Relaxed crystal structures

GdCu2Sn2 (P4/nmm), relaxed in r2SCAN:
{"group": "P4/nmm", "origin": 2, "cell": {"a": 4.383, "c": 10.631}, "sites": [["Gd", "2c", 0.25, 0.25, 0.2373], ["Cu", "2a", 0.75, 0.25, 0], ["Cu", "2c", 0.25, 0.25, 0.6376], ["Sn", "2b", 0.75, 0.25, 0.5], ["Sn", "2c", 0.25, 0.25, 0.8718]]}

RhPdCuSn (F-43m), relaxed in r2SCAN:
{"group": "F-43m", "cell": {"a": 6.208}, "sites": [["Rh", "4c", 0.25, 0.25, 0.25], ["Pd", "4d", 0.75, 0.75, 0.75], ["Cu", "4b", 0.5, 0.5, 0.5], ["Sn", "4a", 0, 0, 0]]}

IrPdCuSn (F-43m), relaxed in PBE:
{"group": "F-43m", "cell": {"a": 6.291}, "sites": [["Ir", "4c", 0.25, 0.25, 0.25], ["Pd", "4d", 0.75, 0.75, 0.75], ["Cu", "4b", 0.5, 0.5, 0.5], ["Sn", "4a", 0, 0, 0]]}

ZrCuAuSn (P63mc), relaxed in r2SCAN:
{"group": "P6_3mc", "cell": {"a": 4.444, "c": 8.721}, "sites": [["Zr", "2b", "1/3", "2/3", 0.23], ["Cu", "2b", "1/3", "2/3", 0.5794], ["Au", "2b", "1/3", "2/3", 0.8767], ["Sn", "2a", 0, 0, 0.0069]]}

ScZrCu4Sn2 (P-6m2), relaxed in PBE:
{"group": "P-6m2", "cell": {"a": 4.349, "c": 8.419}, "sites": [["Zr", "1c", "1/3", "2/3", 0], ["Sc", "1f", "2/3", "1/3", 0.5], ["Cu", "2h", "1/3", "2/3", 0.3527], ["Cu", "2i", "2/3", "1/3", 0.1479], ["Sn", "2g", 0, 0, 0.2468]]}

Th2PtCu3Sn4 (P-4m2), relaxed in PBE:
{"group": "P-4m2", "cell": {"a": 4.552, "c": 10.447}, "sites": [["Th", "2g", 0, 0.5, 0.235], ["Pt", "1a", 0, 0, 0], ["Cu", "1b", 0.5, 0.5, 0], ["Cu", "2g", 0, 0.5, 0.6305], ["Sn", "1c", 0.5, 0.5, 0.5], ["Sn", "1d", 0, 0, 0.5], ["Sn", "2g", 0, 0.5, 0.8692]]}

ThZrCu4Sn2 (P-6m2), relaxed in PBE:
{"group": "P-6m2", "cell": {"a": 4.435, "c": 8.802}, "sites": [["Zr", "1c", "1/3", "2/3", 0], ["Th", "1f", "2/3", "1/3", 0.5], ["Cu", "2h", "1/3", "2/3", 0.3362], ["Cu", "2i", "2/3", "1/3", 0.1386], ["Sn", "2g", 0, 0, 0.2365]]}

UCu2Sn2 (P4/nmm), relaxed in r2SCAN:
{"group": "P4/nmm", "origin": 2, "cell": {"a": 4.381, "c": 10.74}, "sites": [["U", "2c", 0.25, 0.25, 0.2437], ["Cu", "2a", 0.75, 0.25, 0], ["Cu", "2c", 0.25, 0.25, 0.6376], ["Sn", "2b", 0.75, 0.25, 0.5], ["Sn", "2c", 0.25, 0.25, 0.8714]]}

RhPdCuSn (I-4m2), relaxed in r2SCAN:
{"group": "I-4m2", "cell": {"a": 4.16, "c": 6.901}, "sites": [["Rh", "2a", 0, 0, 0], ["Pd", "2b", 0, 0, 0.5], ["Cu", "2c", 0, 0.5, 0.25], ["Sn", "2d", 0, 0.5, 0.75]]}
